Relaxed structures from a DFT study of these cases:
- tetrakis(dimethylamido)hafnium adsorbed on a full inhibitor layer of 1,2,4-triazole (bound by triazole + NH2* → C2H2N3* + NH3; 3.4 per nm²) on amorphous Si3N4 with 4.3 NH2 and 4.3 NH per nm²
- the reaction [C2H2N3]* + Hf(NMe2)4 → NMe2* + [C2H2N3]Hf(NMe2)3 (Hf(NMe2)4 = tetrakis(dimethylamido)hafnium) at a full inhibitor layer of 1,2,4-triazole (bound by triazole + NH2* → C2H2N3* + NH3; 3.4 per nm²) on amorphous Si3N4 with 4.3 NH2 and 4.3 NH per nm²
- the reaction N-H* + Hf(NMe2)4 → N-Hf(NMe2)3* + HNMe2 (Hf(NMe2)4 = tetrakis(dimethylamido)hafnium) at a full inhibitor layer of 1,2,4-triazole (bound by triazole + NH2* → C2H2N3* + NH3; 3.4 per nm²) on amorphous Si3N4 with 4.3 NH2 and 4.3 NH per nm²
- tetrakis(dimethylamido)hafnium adsorbed on a full inhibitor layer of 1,2,4-triazole (bound by triazole + NH2* → C2H2N3* + NH3; 3.4 per nm²), less one molecule per cell, on amorphous Si3N4 with 4.3 NH2 and 4.3 NH per nm²
- the reaction N-H* + Hf(NMe2)4 → N-Hf(NMe2)3* + HNMe2 (Hf(NMe2)4 = tetrakis(dimethylamido)hafnium) at a full inhibitor layer of 1,2,4-triazole (bound by triazole + NH2* → C2H2N3* + NH3; 3.4 per nm²), less one molecule per cell, on amorphous Si3N4 with 4.3 NH2 and 4.3 NH per nm²
- the reaction [C2H2N3]* + Hf(NMe2)4 → NMe2* + [C2H2N3]Hf(NMe2)3 (Hf(NMe2)4 = tetrakis(dimethylamido)hafnium) at a full inhibitor layer of 1,2,4-triazole (bound by triazole + NH2* → C2H2N3* + NH3; 3.4 per nm²), less one molecule per cell, on amorphous Si3N4 with 4.3 NH2 and 4.3 NH per nm²

They can include metastable forms and reference structures, such as a clean host or a free molecule. Learned potentials proposed many of the starting structures, and made any amorphous part.

A molecule (C8H20HfN6), relaxed in r2SCAN+rVV10:
35
C8H20HfN6
C -3.398 1.134 -1.088
N -3.751 0.583 -2.257
C -2.677 -0.152 -2.571
N -1.706 -0.073 -1.666
N -2.182 0.776 -0.686
H -4.024 1.802 -0.517
H -2.59 -0.753 -3.463
Hf -0.152 0.061 -0.07
C -1.333 -1.591 2.005
N -0.426 -0.47 1.851
C 0.045 0.046 3.114
H -2.23 -1.321 2.578
H -1.673 -1.955 1.025
H -0.851 -2.44 2.51
H 0.714 0.892 2.951
H 0.598 -0.719 3.679
H -0.785 0.382 3.752
C 1.686 -2.478 -0.056
N 1.053 -1.404 -0.793
C 1.297 -1.53 -2.217
H 1.491 -2.375 1.012
H 2.776 -2.474 -0.203
H 1.321 -3.464 -0.381
H 0.917 -2.483 -2.615
H 0.814 -0.721 -2.771
H 2.373 -1.489 -2.443
C 2.35 1.924 -0.602
N 1.012 1.7 -0.101
C 0.421 2.91 0.444
H 2.764 0.995 -0.995
H 2.36 2.676 -1.404
H 3.018 2.287 0.192
H -0.586 2.713 0.829
H 1.018 3.31 1.275
H 0.332 3.7 -0.315

A slab (C14H52HfN56Si31), relaxed in r2SCAN+rVV10 with the first 39 atoms held:
154
Lattice="10.7284 0 0 0.5929 10.8538 0 0 0 30" pbc="T T F"
H 2.188 4.547 6
H 5.754 2.33 6.18
H 10.494 4.261 6.169
H 3.997 7.335 6.398
H 6.981 8.052 6.417
H 3.483 2.948 6.589
H 6.258 10.457 6.727
H 5.228 4.859 6.786
Si 1.007 4.577 6.898
H 1.956 8.568 7.009
H 10.335 1.802 7.178
N 3.734 6.919 7.282
Si 5.192 1.868 7.478
N 3.711 2.662 7.536
N 8.811 6.255 7.483
H 2.967 10.382 7.474
N 5.474 0.144 7.553
H 8.732 0.884 7.606
H 11.187 8.916 7.608
N 0.959 6.191 7.706
Si 7.428 7.49 7.714
N 8.138 0.096 7.828
Si 4.791 5.75 7.882
Si 2.231 7.385 7.867
N 10.335 8.554 8.019
N 1.193 3.546 8.275
Si 10.277 6.88 8.401
N 3.258 10.443 8.433
Si 10.619 2.415 8.501
N 6.178 6.616 8.522
Si 6.697 0.455 8.707
N 6.376 2.136 8.839
Si 2.889 3.427 8.774
Si 9.291 9.658 8.783
Si 8.696 4.95 8.914
N 7.897 8.588 8.904
N 9.094 3.269 8.985
N 3.942 4.813 9.137
N 2.371 7.853 9.543
Si 2.259 0.796 9.613
N 0.538 1.137 9.553
Si 3.485 9.262 9.633
Si 7.504 3.023 9.846
N 9.8 5.954 9.791
N 7.271 4.735 9.889
N 3.062 2.267 10.006
N 4.979 8.634 10.031
Si 6.641 8.917 10.038
Si 6.421 6.192 10.213
N 7.093 10.532 10.343
N 9.634 10.534 10.314
Si 3.922 5.101 10.821
N 3.429 10.564 10.801
Si 10.521 0.268 10.887
Si 1.949 7.075 11.1
N 7.057 7.576 11.072
N 5.012 6.289 11.25
N 2.289 5.343 11.255
N 7.805 2.451 11.464
Si 10.022 5.76 11.458
Si 8.411 10.37 11.516
Si 3.655 2.446 11.627
N 4.61 3.799 11.605
Si 4.681 7.942 11.636
N 0.964 9.681 11.59
N 11.093 7.066 11.742
N 10.52 4.143 11.892
N 3.019 7.985 12.15
N 4.739 1.269 12.244
N 10.494 1.358 12.26
Si 9.428 2.763 12.328
Si 1.451 4.251 12.337
Si 4.378 10.705 12.254
H 5.16 3.972 12.448
Si 10.625 8.589 12.414
N 8.944 8.881 12.356
N 8.681 6.01 12.505
Si 7.942 7.521 12.493
Si 6.454 1.784 12.564
N 2.212 2.708 12.599
N 5.27 9.269 12.611
Si 2.125 9.359 12.844
N 7.378 0.395 12.923
Si 1.281 1.377 13.21
N 2.935 10.826 13.298
H 8.759 5.482 13.367
H 5.471 9.173 13.602
N 6.209 2.99 13.746
H 7.802 10.643 13.721
N 1.658 5.023 13.949
N 0.831 8.821 13.856
N 9.052 3.188 13.955
H 7.048 3.444 14.093
N 7.082 7.532 14.065
H 6.17 5.586 14.234
H 3.743 4.617 14.277
H 9.782 3.712 14.429
H 5.54 2.843 14.493
H 8.74 2.452 14.579
C 2.82 5.057 14.622
H 0.919 8.128 14.586
N 0.692 5.608 14.719
C 6.346 6.566 14.657
N 0.725 1.613 14.876
N 7.105 8.629 14.897
H 3.291 8.123 15.196
H 10.796 10.758 15.175
C 10.587 0.833 15.571
N 1.035 2.7 15.644
N 2.673 5.658 15.787
C 1.348 5.968 15.807
N 5.89 6.982 15.826
H 4.415 2.31 15.899
C 6.381 8.247 15.927
H 3.985 9.592 15.912
C 3.274 8.759 16.09
H 2.283 9.242 16.149
H 6.774 2.922 16.317
H 7.18 4.617 16.61
H 0.874 6.464 16.639
C 0.336 2.493 16.745
C 4.271 3.02 16.745
H 3.212 3.275 16.749
N 5.106 4.2 16.655
N 10.32 1.357 16.75
H 6.193 8.875 16.784
C 6.487 3.819 16.893
N 3.588 8.001 17.264
Hf 4.382 6.056 17.541
H 0.373 3.186 17.573
H 7.6 6.433 17.592
H 4.47 2.421 17.65
H 6.697 3.571 17.949
H 4.349 9.676 18.344
C 3.587 8.878 18.42
H 2.616 9.385 18.544
C 7.345 6.579 18.641
H 1.58 6.938 18.787
N 3.007 5.415 18.92
N 5.926 6.432 18.883
H 7.709 7.578 18.936
H 0.895 5.33 19.122
H 7.932 5.85 19.224
C 1.751 6 19.319
H 3.788 8.322 19.337
H 4.288 3.834 19.448
H 2.567 3.417 19.508
C 3.295 4.222 19.692
C 5.688 6.634 20.303
H 1.728 6.219 20.399
H 4.634 6.504 20.545
H 5.992 7.643 20.626
H 3.281 4.432 20.773
H 6.267 5.92 20.91

A slab (C14H52HfN56Si31), relaxed in r2SCAN+rVV10 with the first 39 atoms held:
154
Lattice="10.7284 0 0 0.5929 10.8538 0 0 0 30" pbc="T T F"
H 2.188 4.547 6
H 5.754 2.33 6.18
H 10.494 4.261 6.169
H 3.997 7.335 6.398
H 6.981 8.052 6.417
H 3.483 2.948 6.589
H 6.258 10.457 6.727
H 5.228 4.859 6.786
Si 1.007 4.577 6.898
H 1.956 8.568 7.009
H 10.335 1.802 7.178
N 3.734 6.919 7.282
Si 5.192 1.868 7.478
N 3.711 2.662 7.536
N 8.811 6.255 7.483
H 2.967 10.382 7.474
N 5.474 0.144 7.553
H 8.732 0.884 7.606
H 11.187 8.916 7.608
N 0.959 6.191 7.706
Si 7.428 7.49 7.714
N 8.138 0.096 7.828
Si 4.791 5.75 7.882
Si 2.231 7.385 7.867
N 10.335 8.554 8.019
N 1.193 3.546 8.275
Si 10.277 6.88 8.401
N 3.258 10.443 8.433
Si 10.619 2.415 8.501
N 6.178 6.616 8.522
Si 6.697 0.455 8.707
N 6.376 2.136 8.839
Si 2.889 3.427 8.774
Si 9.291 9.658 8.783
Si 8.696 4.95 8.914
N 7.897 8.588 8.904
N 9.094 3.269 8.985
N 3.942 4.813 9.137
N 2.371 7.853 9.543
Si 2.259 0.798 9.612
N 0.538 1.136 9.556
Si 3.485 9.263 9.632
Si 7.502 3.024 9.844
N 9.797 5.957 9.792
N 7.271 4.737 9.889
N 3.063 2.27 10.007
N 4.981 8.634 10.024
Si 6.642 8.919 10.039
Si 6.425 6.196 10.214
N 7.099 10.533 10.341
N 9.641 10.525 10.311
Si 3.931 5.1 10.822
N 3.427 10.565 10.796
Si 10.524 0.259 10.892
Si 1.951 7.082 11.105
N 7.054 7.581 11.079
N 2.304 5.351 11.274
N 5.015 6.291 11.252
N 7.801 2.454 11.458
Si 10.021 5.762 11.46
Si 8.42 10.358 11.514
Si 3.658 2.45 11.629
N 4.62 3.8 11.612
Si 4.685 7.948 11.631
N 0.967 9.676 11.606
N 11.096 7.062 11.747
N 10.522 4.143 11.881
N 3.026 7.991 12.15
N 4.739 1.269 12.238
Si 4.371 10.712 12.247
N 10.488 1.36 12.256
Si 9.424 2.765 12.321
Si 1.451 4.254 12.331
Si 10.631 8.583 12.435
N 8.954 8.872 12.352
H 5.153 3.971 12.466
N 8.687 6.016 12.519
Si 7.943 7.523 12.502
Si 6.463 1.769 12.558
N 2.211 2.711 12.596
N 5.268 9.279 12.6
N 7.386 0.385 12.908
Si 2.127 9.36 12.864
Si 1.263 1.378 13.194
H 8.691 5.434 13.349
N 2.932 10.839 13.289
H 5.483 9.198 13.587
H 7.876 10.655 13.734
N 6.216 2.943 13.777
N 9.046 3.172 13.946
N 1.623 5.073 13.937
H 3.701 5.563 13.947
N 0.847 8.797 13.867
N 7.078 7.598 14.074
H 7.072 3.348 14.15
H 5.955 5.781 14.256
H 9.749 3.764 14.387
H 5.558 2.72 14.513
C 2.768 5.521 14.487
H 8.906 2.368 14.554
C 6.178 6.765 14.644
H 0.915 8.189 14.668
N 7.161 8.731 14.85
N 0.824 1.714 14.872
N 0.637 5.158 14.882
H 3.442 8.672 15.179
N 10.48 1.127 15.498
H 2.508 2.817 15.575
N 2.585 5.898 15.743
N 5.665 7.304 15.739
C 1.594 2.299 15.818
C 6.307 8.501 15.824
H 4.431 3.278 15.888
C 1.257 5.653 15.937
H 6.897 4.45 15.959
H 2.24 9.71 15.973
H 3.937 10.163 16.001
C 3.254 9.292 16.065
H 6.134 9.198 16.627
C 10.686 1.428 16.766
H 0.757 5.825 16.875
N 1.08 2.152 17.02
C 4.486 3.548 16.969
C 6.605 4.627 17.014
N 5.185 4.775 17.21
H 3.456 3.607 17.329
H 7.135 5.523 17.343
N 3.425 8.522 17.261
H 9.998 1.118 17.537
H 4.961 2.687 17.47
H 7.006 3.772 17.584
Hf 4.19 6.603 17.664
C 3.008 9.304 18.413
H 1.939 9.565 18.365
H 1.229 7.263 18.527
H 3.559 10.256 18.49
H 5.601 9.282 18.637
N 2.727 5.835 18.901
N 5.683 7.206 18.961
H 0.62 5.681 19.076
H 7.213 8.665 19.068
C 1.436 6.417 19.188
C 6.13 8.55 19.248
H 3.176 8.75 19.341
H 2.208 3.918 19.639
H 3.944 4.267 19.598
H 6.05 5.254 19.654
C 2.963 4.707 19.784
H 7.437 6.348 19.786
C 6.34 6.283 19.868
H 1.371 6.788 20.224
H 5.959 8.824 20.301
H 2.926 5.007 20.842
H 6.086 6.499 20.917

A slab (C6H28N52Si31), relaxed in r2SCAN+rVV10 with the first 39 atoms held:
117
Lattice="10.7284 0 0 0.5929 10.8538 0 0 0 25" pbc="T T F"
H 2.188 4.547 6
H 5.754 2.33 6.18
H 10.494 4.261 6.169
H 3.997 7.335 6.398
H 6.981 8.052 6.418
H 3.483 2.948 6.589
H 6.258 10.457 6.727
H 5.228 4.859 6.786
Si 1.007 4.577 6.898
H 1.956 8.568 7.009
H 10.335 1.802 7.179
N 3.734 6.919 7.282
Si 5.192 1.868 7.478
N 3.711 2.662 7.536
N 8.811 6.255 7.483
H 2.967 10.382 7.474
N 5.474 0.144 7.553
H 8.732 0.884 7.606
H 11.187 8.916 7.608
N 0.959 6.191 7.706
Si 7.428 7.49 7.714
N 8.138 0.096 7.828
Si 4.791 5.75 7.882
Si 2.231 7.385 7.867
N 10.335 8.554 8.019
N 1.193 3.546 8.275
Si 10.277 6.88 8.401
N 3.258 10.443 8.433
Si 10.619 2.415 8.501
N 6.178 6.616 8.522
Si 6.697 0.455 8.707
N 6.376 2.136 8.839
Si 2.889 3.427 8.774
Si 9.291 9.658 8.783
Si 8.696 4.95 8.914
N 7.897 8.588 8.904
N 9.094 3.269 8.985
N 3.942 4.813 9.137
N 2.371 7.853 9.543
Si 2.258 0.799 9.612
N 0.536 1.143 9.568
Si 3.483 9.263 9.639
Si 7.499 3.026 9.844
N 9.802 5.957 9.789
N 7.272 4.738 9.889
N 3.075 2.265 9.997
N 4.981 8.652 10.049
Si 6.639 8.919 10.037
Si 6.418 6.195 10.212
N 7.102 10.53 10.345
N 9.644 10.521 10.321
Si 3.926 5.1 10.817
N 3.415 10.568 10.803
Si 10.524 0.266 10.905
Si 1.959 7.081 11.107
N 7.042 7.585 11.085
N 5.001 6.297 11.214
N 2.302 5.349 11.279
N 7.792 2.453 11.462
Si 10.026 5.757 11.455
Si 8.419 10.353 11.516
Si 3.669 2.453 11.614
N 4.635 3.803 11.602
N 0.963 9.683 11.619
N 11.099 7.065 11.745
Si 4.701 7.938 11.657
N 10.514 4.124 11.85
N 4.745 1.267 12.22
N 3.029 7.994 12.154
Si 4.379 10.71 12.245
N 10.488 1.356 12.289
Si 9.417 2.77 12.319
Si 1.44 4.241 12.318
Si 10.637 8.577 12.441
N 8.953 8.871 12.385
H 5.111 4.02 12.476
N 8.702 6.019 12.506
Si 7.935 7.51 12.5
Si 6.45 1.785 12.561
N 2.218 2.71 12.562
N 5.273 9.283 12.633
N 7.391 0.401 12.91
Si 2.135 9.363 12.857
Si 1.298 1.389 13.198
H 8.614 5.37 13.281
N 2.948 10.831 13.303
H 5.299 9.13 13.636
H 7.798 10.669 13.713
N 6.163 2.879 13.831
N 9.002 3.236 13.915
N 1.5 5.056 13.918
N 0.856 8.807 13.885
H 3.531 5.716 14.034
N 7.076 7.578 14.059
H 6.887 3.479 14.194
N 5.892 6.923 14.277
H 5.371 2.756 14.444
H 9.725 3.781 14.391
H 8.633 2.534 14.541
C 2.564 5.631 14.512
H 0.974 8.131 14.629
N 0.442 5.132 14.778
N 0.876 1.73 14.875
C 7.401 8.24 15.194
H 9.842 0.591 15.26
H 8.308 8.82 15.288
C 5.592 7.248 15.527
C 10.637 1.202 15.661
N 1.767 2.395 15.679
N 2.259 6.089 15.713
C 0.95 5.751 15.829
H 4.686 6.899 16.004
N 6.495 8.058 16.134
H 0.355 5.963 16.705
N 0.094 1.515 16.924
C 1.243 2.244 16.878
H 1.704 2.676 17.752

A slab (C14H52HfN56Si31), relaxed in r2SCAN+rVV10 with the first 39 atoms held:
154
Lattice="10.7284 0 0 0.5929 10.8538 0 0 0 30" pbc="T T F"
H 2.188 4.547 6
H 5.754 2.33 6.18
H 10.494 4.261 6.169
H 3.997 7.335 6.398
H 6.981 8.052 6.417
H 3.483 2.948 6.589
H 6.258 10.457 6.727
H 5.228 4.859 6.786
Si 1.007 4.577 6.898
H 1.956 8.568 7.009
H 10.335 1.802 7.178
N 3.734 6.919 7.282
Si 5.192 1.868 7.478
N 3.711 2.662 7.536
N 8.811 6.255 7.483
H 2.967 10.382 7.474
N 5.474 0.144 7.553
H 8.732 0.884 7.606
H 11.187 8.916 7.608
N 0.959 6.191 7.706
Si 7.428 7.49 7.714
N 8.138 0.096 7.828
Si 4.791 5.75 7.882
Si 2.231 7.385 7.867
N 10.335 8.554 8.019
N 1.193 3.546 8.275
Si 10.277 6.88 8.401
N 3.258 10.443 8.433
Si 10.619 2.415 8.501
N 6.178 6.616 8.522
Si 6.697 0.455 8.707
N 6.376 2.136 8.839
Si 2.889 3.427 8.774
Si 9.291 9.658 8.783
Si 8.696 4.95 8.914
N 7.897 8.588 8.904
N 9.094 3.269 8.985
N 3.942 4.813 9.137
N 2.371 7.853 9.543
Si 2.258 0.801 9.617
N 0.534 1.138 9.562
Si 3.495 9.26 9.634
Si 7.5 3.031 9.841
N 9.807 5.954 9.782
N 7.266 4.742 9.87
N 3.057 2.285 10.032
N 4.984 8.631 10.032
Si 6.642 8.93 10.037
Si 6.418 6.194 10.201
N 7.089 10.537 10.342
N 9.623 10.511 10.333
Si 3.929 5.092 10.811
N 3.437 10.569 10.797
Si 10.509 0.256 10.893
Si 1.973 7.071 11.096
N 7.025 7.582 11.087
N 5.009 6.277 11.216
N 2.31 5.333 11.278
Si 10.046 5.748 11.437
N 7.803 2.527 11.469
N 4.636 3.805 11.635
N 0.972 9.673 11.589
Si 8.397 10.364 11.581
Si 3.661 2.456 11.658
N 0.391 7.05 11.74
Si 4.725 7.926 11.65
N 10.529 4.117 11.841
N 3.047 7.979 12.139
Si 4.406 10.711 12.229
N 4.744 1.286 12.265
N 10.516 1.358 12.277
Si 9.425 2.759 12.282
Si 1.438 4.248 12.329
Si 10.645 8.568 12.417
N 8.967 8.823 12.37
H 5.114 4.121 12.465
N 8.711 5.985 12.473
Si 7.946 7.48 12.477
Si 6.508 1.705 12.578
N 2.216 2.725 12.65
N 5.29 9.288 12.591
Si 2.153 9.35 12.808
N 7.396 0.365 12.94
Si 1.294 1.354 13.222
H 8.684 5.377 13.282
N 2.963 10.813 13.285
H 5.38 9.133 13.586
N 9.032 3.151 13.912
N 1.477 5.16 13.893
N 0.881 8.807 13.855
N 6.293 2.721 14.043
H 6.994 3.466 14.043
H 3.517 5.794 13.976
N 7.069 7.352 14.05
H 5.37 3.127 14.149
N 5.74 7.061 14.199
H 9.779 3.651 14.395
C 2.545 5.766 14.447
H 8.845 2.323 14.469
H 7.43 0.47 14.587
H 1.012 8.112 14.577
N 0.405 5.352 14.714
H 6.699 9.629 14.882
N 0.96 1.423 14.991
H 3.894 1.99 15.226
H 9.412 9.812 15.202
C 7.627 7.358 15.278
H 5.18 0.165 15.443
H 3.095 3.553 15.422
H 8.68 7.543 15.431
C 5.594 6.948 15.512
N 7.283 0.345 15.635
N 2.236 6.334 15.6
H 2.239 10.354 15.638
N 0.434 2.489 15.663
C 0.914 6.043 15.718
C 6.644 10.387 15.661
H 8.193 4.549 15.785
C 1.217 0.448 15.906
C 3.643 2.768 15.957
H 4.63 6.751 15.959
C 9.064 10.421 16.042
N 6.735 7.12 16.222
H 9.277 0.241 16.327
Hf 6.572 2.261 16.649
N 4.822 3.277 16.622
H 11.042 6.353 16.561
H 6.502 9.92 16.634
H 2.94 2.325 16.672
H 9.65 4.397 16.754
C 8.561 4.515 16.816
C 0.402 2.081 16.916
H 8.836 9.779 16.892
N 0.874 0.825 17.12
H 3.858 5.069 17.196
H 8.332 5.485 17.272
N 7.936 3.44 17.564
C 4.475 4.27 17.625
H 10.763 2.714 17.709
H 5.375 4.718 18.049
N 6.066 1.162 18.268
H 3.991 1.486 18.343
H 3.894 3.823 18.447
H 8.083 0.598 18.555
H 5.081 10.689 18.737
C 4.762 0.897 18.836
H 7.503 10.141 18.814
C 7.082 0.369 18.934
C 8.231 3.571 18.977
H 9.31 3.497 19.178
H 7.906 4.553 19.35
H 7.721 2.804 19.554
H 4.739 1.133 19.91
H 7.091 0.571 20.015

A slab (C12H45HfN55Si31), relaxed in r2SCAN+rVV10 with the first 39 atoms held:
144
Lattice="10.7284 0 0 0.5929 10.8538 0 0 0 30" pbc="T T F"
H 2.188 4.547 6
H 5.754 2.33 6.18
H 10.494 4.261 6.169
H 3.997 7.335 6.398
H 6.981 8.052 6.417
H 3.483 2.948 6.589
H 6.258 10.457 6.727
H 5.228 4.859 6.786
Si 1.007 4.577 6.898
H 1.956 8.568 7.009
H 10.335 1.802 7.178
N 3.734 6.919 7.282
Si 5.192 1.868 7.478
N 3.711 2.662 7.536
N 8.811 6.255 7.483
H 2.967 10.382 7.474
N 5.474 0.144 7.553
H 8.732 0.884 7.606
H 11.187 8.916 7.608
N 0.959 6.191 7.706
Si 7.428 7.49 7.714
N 8.138 0.096 7.828
Si 4.791 5.75 7.882
Si 2.231 7.385 7.867
N 10.335 8.554 8.019
N 1.193 3.546 8.275
Si 10.277 6.88 8.401
N 3.258 10.443 8.433
Si 10.619 2.415 8.501
N 6.178 6.616 8.522
Si 6.697 0.455 8.707
N 6.376 2.136 8.839
Si 2.889 3.427 8.774
Si 9.291 9.658 8.783
Si 8.696 4.95 8.914
N 7.897 8.588 8.904
N 9.094 3.269 8.985
N 3.942 4.813 9.137
N 2.371 7.853 9.543
Si 2.25 0.789 9.613
N 0.527 1.133 9.566
Si 3.507 9.251 9.628
Si 7.509 3.033 9.816
N 9.797 5.955 9.788
N 7.272 4.74 9.878
N 3.051 2.269 10.007
N 4.999 8.627 10.037
Si 6.659 8.928 10.063
Si 6.421 6.194 10.202
N 7.101 10.543 10.373
N 9.614 10.516 10.359
Si 3.919 5.102 10.807
N 3.43 10.553 10.791
Si 10.514 0.243 10.9
Si 1.963 7.073 11.1
N 7.067 7.562 11.087
N 5.012 6.278 11.208
N 2.297 5.337 11.277
N 7.823 2.49 11.425
Si 10.022 5.75 11.444
Si 3.651 2.455 11.618
N 4.628 3.801 11.595
N 0.975 9.662 11.595
Si 8.399 10.389 11.641
N 11.105 7.048 11.743
Si 4.72 7.915 11.658
N 10.502 4.105 11.838
N 3.05 7.971 12.139
N 4.734 1.274 12.2
Si 4.41 10.695 12.214
N 10.533 1.342 12.295
Si 9.426 2.719 12.274
Si 1.419 4.244 12.321
Si 10.648 8.568 12.435
N 8.969 8.861 12.425
Si 6.464 1.738 12.454
H 5.037 4.095 12.468
N 8.71 5.991 12.539
Si 7.95 7.505 12.507
N 2.224 2.73 12.611
N 5.305 9.278 12.578
Si 2.163 9.34 12.812
N 7.343 0.419 13.015
Si 1.335 1.355 13.209
N 2.971 10.807 13.27
H 9.071 5.715 13.455
H 6.664 3.836 13.598
H 5.562 9.2 13.552
N 6.294 2.907 13.755
N 1.4 5.074 13.921
N 0.912 8.782 13.853
N 9.009 2.851 13.962
N 7.041 7.48 14.048
H 5.389 2.96 14.205
H 8.554 3.73 14.182
N 5.806 6.89 14.175
H 3.479 5.158 14.38
H 9.864 2.906 14.549
N 11.005 5.479 14.585
H 1.024 8.1 14.59
C 2.465 5.363 14.692
N 1.115 1.553 14.968
H 4.693 10.64 15.047
Hf 7.533 1.317 15.222
C 7.499 7.757 15.288
H 10.569 10.453 15.318
H 7.35 4.583 15.399
H 6.258 9.878 15.426
N 0.6 2.69 15.525
C 5.615 6.878 15.487
H 8.44 8.261 15.454
H 3.885 2.315 15.577
C 0.756 5.971 15.714
C 5.541 10.636 15.747
N 5.596 1.069 15.83
N 2.109 5.93 15.829
H 2.638 10.679 15.812
H 4.7 6.507 15.929
C 1.585 0.782 15.983
N 6.635 7.389 16.215
H 10.128 9.009 16.208
C 4.698 2.094 16.301
C 10.113 10.114 16.251
C 7.736 4.304 16.385
N 8.78 10.638 16.41
H 5.245 3.02 16.496
H 8.693 4.838 16.53
H 10.835 6.375 16.477
N 7.869 2.877 16.559
H 5.15 10.309 16.724
C 0.783 2.517 16.82
H 7.034 4.741 17.11
H 10.766 10.397 17.089
N 1.391 1.354 17.151
H 4.192 1.8 17.23
H 0.47 3.258 17.539
H 8.017 9.053 17.602
C 8.187 10.138 17.637
H 7.233 10.626 17.83
C 8.108 2.625 17.971
H 8.442 1.605 18.139
H 8.884 3.299 18.364
H 8.847 10.329 18.495
H 7.207 2.8 18.58

A slab (C14H52HfN56Si31), relaxed in r2SCAN+rVV10 with the first 39 atoms held:
154
Lattice="10.7284 0 0 0.5929 10.8538 0 0 0 30" pbc="T T F"
H 2.188 4.547 6
H 5.754 2.33 6.18
H 10.494 4.261 6.169
H 3.997 7.335 6.398
H 6.981 8.052 6.418
H 3.483 2.948 6.589
H 6.258 10.457 6.727
H 5.228 4.859 6.786
Si 1.007 4.577 6.898
H 1.956 8.568 7.009
H 10.335 1.802 7.178
N 3.734 6.919 7.282
Si 5.192 1.868 7.478
N 3.711 2.662 7.536
N 8.811 6.255 7.483
H 2.967 10.382 7.474
N 5.474 0.144 7.553
H 8.732 0.884 7.606
H 11.187 8.916 7.608
N 0.959 6.191 7.706
Si 7.428 7.49 7.714
N 8.138 0.096 7.828
Si 4.791 5.75 7.882
Si 2.231 7.385 7.867
N 10.335 8.554 8.019
N 1.193 3.546 8.275
Si 10.277 6.88 8.401
N 3.258 10.443 8.433
Si 10.619 2.415 8.501
N 6.178 6.616 8.522
Si 6.697 0.455 8.707
N 6.376 2.136 8.839
Si 2.889 3.427 8.774
Si 9.291 9.658 8.783
Si 8.696 4.95 8.914
N 7.897 8.588 8.904
N 9.094 3.269 8.985
N 3.942 4.813 9.137
N 2.371 7.853 9.543
Si 2.258 0.796 9.616
N 0.538 1.142 9.564
Si 3.486 9.262 9.632
Si 7.499 3.023 9.844
N 9.804 5.955 9.786
N 7.272 4.736 9.888
N 3.069 2.266 10.002
N 4.981 8.633 10.025
Si 6.641 8.919 10.035
Si 6.424 6.194 10.212
N 7.099 10.531 10.343
N 9.642 10.531 10.317
Si 3.933 5.096 10.825
N 3.43 10.561 10.8
Si 10.524 0.273 10.906
Si 1.958 7.082 11.107
N 7.057 7.579 11.067
N 2.31 5.35 11.297
N 5.017 6.289 11.254
Si 10.03 5.752 11.448
N 7.787 2.444 11.458
Si 8.419 10.359 11.515
Si 3.661 2.449 11.622
N 4.641 3.791 11.595
Si 4.693 7.947 11.633
N 0.967 9.681 11.6
N 11.1 7.062 11.747
N 10.514 4.123 11.855
N 3.031 7.998 12.149
N 4.74 1.265 12.233
N 10.491 1.358 12.283
Si 9.419 2.757 12.318
Si 1.438 4.237 12.33
Si 4.376 10.705 12.255
Si 10.638 8.584 12.428
N 8.955 8.871 12.361
H 5.122 3.983 12.473
N 8.692 6.004 12.488
Si 7.947 7.512 12.482
Si 6.451 1.767 12.557
N 2.229 2.722 12.591
N 5.286 9.273 12.607
Si 2.134 9.379 12.845
N 7.381 0.383 12.918
Si 1.274 1.416 13.267
H 8.719 5.432 13.325
N 2.947 10.837 13.299
H 5.541 9.174 13.584
H 7.824 10.638 13.726
N 6.174 2.903 13.814
N 8.975 3.19 13.923
N 1.447 5.088 13.929
N 0.855 8.819 13.869
N 7.084 7.48 14.044
H 6.286 5.497 14.145
H 3.424 5.888 14.072
H 7.002 3.337 14.208
H 9.722 3.707 14.39
H 8.725 2.401 14.508
H 5.485 2.656 14.511
C 2.447 5.776 14.517
H 0.973 8.154 14.62
N 0.351 5.167 14.741
C 6.473 6.435 14.651
H 9.884 0.567 14.903
N 0.838 1.839 14.862
N 7.181 8.502 14.954
H 2.605 2.93 15.199
C 10.571 1.064 15.589
N 2.064 6.303 15.667
C 1.819 2.425 15.761
C 0.774 5.894 15.76
N 6.168 6.717 15.902
H 9.635 8.566 15.936
H 4.439 9.225 15.899
H 3.2 10.484 15.904
C 6.626 7.988 16.039
H 2.741 8.776 16.015
H 0.31 0.283 16.204
H 9.997 1.715 16.262
C 3.476 9.518 16.342
H 2.287 1.668 16.404
H 1.339 3.165 16.413
H 10.862 6.143 16.593
C 9.836 8.989 16.908
H 6.576 8.548 16.959
N 10.967 8.776 17.575
N 8.986 9.8 17.556
H 3.136 4.909 17.825
N 3.548 9.569 17.792
H 3.721 0.687 17.91
H 4.267 6.262 17.87
H 5.543 10.277 17.876
C 4.54 10.519 18.253
C 3.539 5.71 18.463
N 10.846 9.504 18.741
C 9.655 10.092 18.679
Hf 2.133 8.558 18.814
N 2.489 6.583 18.934
H 0.966 5.11 19.011
H 4.06 5.23 19.305
H 4.579 10.525 19.343
H 9.283 10.731 19.464
C 1.45 5.868 19.645
H 0.664 6.554 19.993
H 1.216 0.215 20.309
H 1.839 5.353 20.538
N 2.529 9.134 20.717
C 2.181 10.473 21.147
H 3.318 7.347 21.466
H 2.46 0.146 21.562
C 3.059 8.348 21.81
H 1.404 10.467 21.926
H 3.965 8.808 22.231
H 2.335 8.255 22.634
